Relaxed structures from a DFT study of these cases:
- solid Ga(C10H18NO2)2Cl (C10H18NO2 has SMILES CCOCCCN=C(C)C=C(C)[O-]); molecular crystal, 4 formula units per primitive cell
- gaseous Ga(C10H18NO2)2Cl (C10H18NO2 has SMILES CCOCCCN=C(C)C=C(C)[O-]); 4 formula units per primitive cell

They can include metastable forms, forms that only their symmetry keeps from distorting, and reference structures, such as a clean host or a free molecule. Many lattices were held, and may come from another functional.

The crystal (Ga(C10H18NO2)2Cl), relaxed in rev-vdW-DF2 with the lattice free:
{"group": "P2_1/c", "cell": {"a": 9.553, "b": 13.965, "c": 19.349, "beta": 117.69}, "sites": [["C", "4e", 0.0026, 0.0191, 0.0944], ["C", "4e", 0.0038, 0.0203, 0.5917], ["C", "4e", 0.0679, 0.1885, 0.7622], ["C", "4e", 0.1264, 0.5733, 0.919], ["C", "4e", 0.1338, 0.0722, 0.142], ["C", "4e", 0.1459, 0.5559, 0.4625], ["C", "4e", 0.1519, 0.0575, 0.6023], ["C", "4e", 0.1885, 0.2431, 0.3194], ["C", "4e", 0.267, 0.6296, 0.2932], ["C", "4e", 0.2674, 0.5265, 0.9182], ["C", "4e", 0.2748, 0.0172, 0.003], ["C", "4e", 0.2791, 0.5161, 0.1176], ["C", "4e", 0.2798, 0.0247, 0.2035], ["C", "4e", 0.2929, 0.527, 0.3211], ["C", "4e", 0.3276, 0.681, 0.5382], ["C", "4e", 0.3373, 0.1849, 0.6202], ["C", "4e", 0.3953, 0.736, 0.7729], ["C", "4e", 0.4196, 0.2368, 0.4407], ["C", "4e", 0.437, 0.7069, 0.5029], ["C", "4e", 0.4429, 0.1964, 0.7085], ["Cl", "4e", 0.0021, 0.2498, 0.9403], ["Ga", "4e", 0.0034, 0.2487, 0.0586], ["H", "4e", 0.0046, 0.0573, 0.4052], ["H", "4e", 0.0111, 0.5586, 0.6014], ["H", "4e", 0.0195, 0.142, 0.792], ["H", "4e", 0.03, 0.7289, 0.7836], ["H", "4e", 0.1205, 0.1434, 0.7338], ["H", "4e", 0.1345, 0.1989, 0.3484], ["H", "4e", 0.1745, 0.6349, 0.2314], ["H", "4e", 0.185, 0.0017, 0.8203], ["H", "4e", 0.2272, 0.6734, 0.3287], ["H", "4e", 0.2277, 0.5884, 0.1057], ["H", "4e", 0.2336, 0.1942, 0.2891], ["H", "4e", 0.2409, 0.0865, 0.973], ["H", "4e", 0.2582, 0.0519, 0.4165], ["H", "4e", 0.2726, 0.5536, 0.6972], ["H", "4e", 0.2768, 0.5513, 0.8663], ["H", "4e", 0.2943, 0.0434, 0.262], ["H", "4e", 0.2978, 0.0272, 0.0639], ["H", "4e", 0.3088, 0.7458, 0.5655], ["H", "4e", 0.3148, 0.7344, 0.7091], ["H", "4e", 0.3237, 0.0192, 0.7841], ["H", "4e", 0.3252, 0.2448, 0.0922], ["H", "4e", 0.3365, 0.5036, 0.0805], ["H", "4e", 0.3392, 0.6921, 0.8014], ["H", "4e", 0.3533, 0.2085, 0.4706], ["H", "4e", 0.3698, 0.7486, 0.9508], ["H", "4e", 0.3724, 0.5142, 0.1787], ["H", "4e", 0.3769, 0.549, 0.9697], ["H", "4e", 0.3842, 0.2445, 0.7321], ["H", "4e", 0.3846, 0.6278, 0.5853], ["H", "4e", 0.3852, 0.0523, 0.2006], ["H", "4e", 0.3864, 0.506, 0.5049], ["H", "4e", 0.389, 0.5221, 0.3812], ["H", "4e", 0.3958, 0.1368, 0.5961], ["H", "4e", 0.4583, 0.1743, 0.4178], ["H", "4e", 0.4588, 0.1268, 0.7382], ["H", "4e", 0.4761, 0.6424, 0.4837], ["N", "4e", 0.1713, 0.6479, 0.4794], ["N", "4e", 0.1785, 0.1501, 0.601], ["O", "4e", 0.1408, 0.6665, 0.929], ["O", "4e", 0.1449, 0.1659, 0.1398], ["O", "4e", 0.318, 0.2035, 0.8775], ["O", "4e", 0.4128, 0.6677, 0.3009]]}

A free molecule (20 C, 1 Cl, 1 Ga, 36 H, 2 N and 4 O atoms), relaxed in rev-vdW-DF2:
64
pbc="F F F"
H -2.509 1.671 3.777
H 1.448 -2.268 -2.771
H -3.657 2.748 0.734
H -4.475 1.196 0.985
H -4.244 2.31 2.37
H 2.162 -3.564 0.375
H 1.927 -4.054 -1.344
H 0.625 -4.283 -0.136
H -0.141 -0.379 5.254
H -1.183 1.057 5.411
H 0.532 1.236 4.971
H -0.454 0.207 -4.306
H 0.934 -0.908 -4.421
H 1.178 0.792 -3.949
H 4.762 -4.211 0.886
H 6.243 -4.019 1.861
H 5.373 -2.578 1.264
H -2.16 3.784 -6.718
H -0.988 4.702 -5.736
H -2.428 5.52 -6.4
H 4.276 -4.603 3.325
H 4.922 -2.982 3.718
H -2.739 5.039 -3.955
H -3.915 4.119 -4.938
H 2.814 -2.372 4.586
H 2.074 -3.941 4.141
H -4.07 2.432 -3.212
H -2.933 3.409 -2.231
H 1.744 -0.201 3.792
H 1.993 -0.745 2.131
H -0.317 2.021 -2.859
H -0.891 2.303 -1.212
H 0.313 -2.252 4.225
H 0.539 -2.732 2.53
H -2.381 0.565 -3.272
H -2.914 0.949 -1.622
Cl 1.544 1.747 0.521
O 3.151 -2.995 2.629
O -2.321 3.015 -4.184
O -1.901 0.766 0.631
O 0.349 -1.678 0.315
C -1.934 1.198 2.982
C 0.951 -1.688 -1.994
C -2.462 1.26 1.707
C 0.892 -2.249 -0.733
C -0.726 0.541 3.366
C 0.362 -0.452 -2.392
N 0.055 -0.075 2.504
N -0.264 0.345 -1.548
C -3.788 1.921 1.451
C 1.444 -3.619 -0.459
C -0.365 0.611 4.833
C 0.505 -0.077 -3.85
C 5.247 -3.597 1.659
C -2.056 4.58 -5.967
C 4.419 -3.576 2.927
C -2.834 4.235 -4.714
C 2.295 -2.92 3.768
C -2.995 2.602 -2.995
C 1.272 -0.753 2.96
C -0.895 1.574 -2.037
C 1.013 -2.207 3.372
C -2.344 1.333 -2.481
Ga -0.074 0.187 0.475

A free molecule (20 C, 1 Cl, 1 Ga, 36 H, 2 N and 4 O atoms), relaxed in rev-vdW-DF2:
64
pbc="F F F"
H -1.776 0.442 3.932
H 1.037 0.387 -4.193
H -0.805 2.544 4.236
H 0.677 2.812 3.246
H -0.868 3.502 2.724
H -1.793 -1.56 -3.641
H -1.007 -0.51 -4.878
H -2.348 0.107 -3.862
H -2.974 -1.396 3.928
H -2.119 -2.738 3.129
H -3.596 -2.078 2.404
H 3.25 2.467 -2.527
H 2.96 1.412 -3.932
H 3.848 0.798 -2.517
H -1.941 -4.034 -4.768
H -2.089 -5.806 -4.628
H -0.935 -4.921 -3.592
H 3.716 1.799 4.576
H 2.694 3.188 5.035
H 4.428 3.181 5.456
H -4.012 -4.654 -3.474
H -3.012 -5.574 -2.312
H 3.996 4.671 3.469
H 5.047 3.291 3.032
H -3.758 -4.161 -0.584
H -4.705 -3.124 -1.694
H 4.35 3.497 0.793
H 3.197 4.817 1.16
H -2.014 -3.112 0.949
H -1.177 -2.531 -0.493
H 3.536 1.404 -0.41
H 2.426 1.129 0.935
H -4.07 -1.798 0.26
H -3.174 -1.182 -1.145
H 2.426 3.643 -0.842
H 1.285 3.302 0.477
Cl 1.509 -1.694 0.534
O -2.743 -3.513 -2.281
O 3.072 3.144 2.397
O -0.174 1.443 1.192
O -0.976 -0.152 -1.599
C -1.427 0.35 2.904
C 0.763 0.395 -3.139
C -0.683 1.399 2.398
C -0.495 -0.077 -2.814
C -1.829 -0.819 2.192
C 1.716 0.945 -2.232
N -1.472 -1.054 0.945
N 1.51 1.011 -0.932
C -0.409 2.629 3.216
C -1.454 -0.539 -3.875
C -2.683 -1.808 2.954
C 3.011 1.44 -2.838
C -1.928 -4.877 -4.062
C 3.696 2.893 4.687
C -3.005 -4.711 -3.009
C 4.026 3.565 3.37
C -3.699 -3.272 -1.249
C 3.306 3.713 1.11
C -1.936 -2.258 0.253
C 2.513 1.611 -0.049
C -3.274 -2.042 -0.465
C 2.312 3.122 0.125
Ga 0.052 -0.058 0.018
